Relaxed crystal structures

Sc7Ga2Te2 (Imm2), relaxed in r2SCAN:
{"group": "Imm2", "cell": {"a": 4.067, "b": 13.865, "c": 8.889}, "sites": [["Sc", "2a", 0, 0, 0], ["Sc", "4d", 0, 0.1321, 0.4004], ["Sc", "4d", 0, 0.3151, 0.6143], ["Sc", "4d", 0, 0.3531, 0.2468], ["Ga", "4d", 0, 0.2309, 0.923], ["Te", "2a", 0, 0, 0.6574], ["Te", "2b", 0, 0.5, 0.7599]]}

Sc4HfN4 (C2/m), relaxed in r2SCAN:
{"group": "C2/m", "cell": {"a": 10.618, "b": 3.2, "c": 7.837, "beta": 119.9}, "sites": [["Hf", "2c", 0, 0, 0.5], ["Sc", "4i", 0.2027, 0, 0.308], ["Sc", "4i", 0.3916, 0, 0.1071], ["N", "4i", 0.2004, 0, 0.8002], ["N", "4i", 0.4016, 0, 0.5991]]}
